Relaxed surfaces of Mg (P63/mmc)

Miller indices refer to the conventional cell with roughly a = 3.2 Å, c = 5.1 Å. A slab's termination, or an adsorbate's site, needn't be the most stable one. Unless it was free, the lattice is the bulk crystal's, which may come from another functional.

A (0001) slab (Mg4), relaxed in r2SCAN:
4
Lattice="3.1801 0 0 -1.59 2.754 0 0 0 22.0532" pbc="T T F"
Mg 0 1.836 7.085
Mg 1.59 0.918 9.724
Mg 0 1.836 12.329
Mg 1.59 0.918 14.968

A (0001) slab with H added as an adsorbate (HMg16), relaxed in r2SCAN with the first 8 atoms held:
17
Lattice="6.3601 0 0 -3.1801 5.508 0 0 0 22.0532" pbc="T T F"
Mg 0 1.836 5.835
Mg 3.18 1.836 5.835
Mg -1.59 4.59 5.835
Mg 1.59 4.59 5.835
Mg 1.59 0.918 8.474
Mg 4.77 0.918 8.474
Mg 0 3.672 8.474
Mg 3.18 3.672 8.474
Mg 0 1.836 11.012
Mg 3.18 1.84 11.069
Mg -1.593 4.588 11.069
Mg 1.593 4.588 11.069
Mg 3.18 3.672 13.619
Mg 1.604 0.91 13.675
Mg 4.756 0.91 13.675
Mg 0 3.688 13.675
H 0 1.836 14.411

A (0001) slab with H added as an adsorbate (HMg16), relaxed in r2SCAN with the first 8 atoms held:
17
Lattice="6.3601 0 0 -3.1801 5.508 0 0 0 22.0532" pbc="T T F"
Mg 0 1.836 5.835
Mg 3.18 1.836 5.835
Mg -1.59 4.59 5.835
Mg 1.59 4.59 5.835
Mg 1.59 0.918 8.474
Mg 4.77 0.918 8.474
Mg 0 3.672 8.474
Mg 3.18 3.672 8.474
Mg 0.022 1.849 11.024
Mg 3.158 1.849 11.024
Mg -1.59 4.59 11.037
Mg 1.59 4.565 11.024
Mg 4.77 0.918 13.514
Mg 1.59 0.94 13.649
Mg 0.019 3.661 13.649
Mg 3.161 3.661 13.649
H 1.59 2.754 14.489

A (0001) slab with Cl added as an adsorbate (ClMg16), relaxed in r2SCAN with the first 8 atoms held:
17
Lattice="6.3601 0 0 -3.1801 5.508 0 0 0 22.0532" pbc="T T F"
Mg 0 1.836 5.835
Mg 3.18 1.836 5.835
Mg -1.59 4.59 5.835
Mg 1.59 4.59 5.835
Mg 1.59 0.918 8.474
Mg 4.77 0.918 8.474
Mg 0 3.672 8.474
Mg 3.18 3.672 8.474
Mg 0 1.804 11.018
Mg 3.18 1.836 11.001
Mg -1.617 4.606 11.018
Mg 1.617 4.606 11.018
Mg 0 3.672 13.435
Mg 1.622 0.936 13.63
Mg 4.739 0.936 13.63
Mg 3.18 3.636 13.63
Cl 0 0 15.353

A (0001) slab with Cl added as an adsorbate (ClMg16), relaxed in r2SCAN with the first 8 atoms held:
17
Lattice="6.3601 0 0 -3.1801 5.508 0 0 0 22.0532" pbc="T T F"
Mg 0 1.836 5.835
Mg 3.18 1.836 5.835
Mg -1.59 4.59 5.835
Mg 1.59 4.59 5.835
Mg 1.59 0.918 8.474
Mg 4.77 0.918 8.474
Mg 0 3.672 8.474
Mg 3.18 3.672 8.474
Mg -0.005 1.833 11.02
Mg 3.177 1.832 11.02
Mg 1.585 4.589 11.02
Mg -1.594 4.587 11.051
Mg 4.764 0.914 13.474
Mg 1.583 0.978 13.642
Mg 0.048 3.636 13.642
Mg 3.112 3.633 13.639
Cl -1.606 4.581 15.318
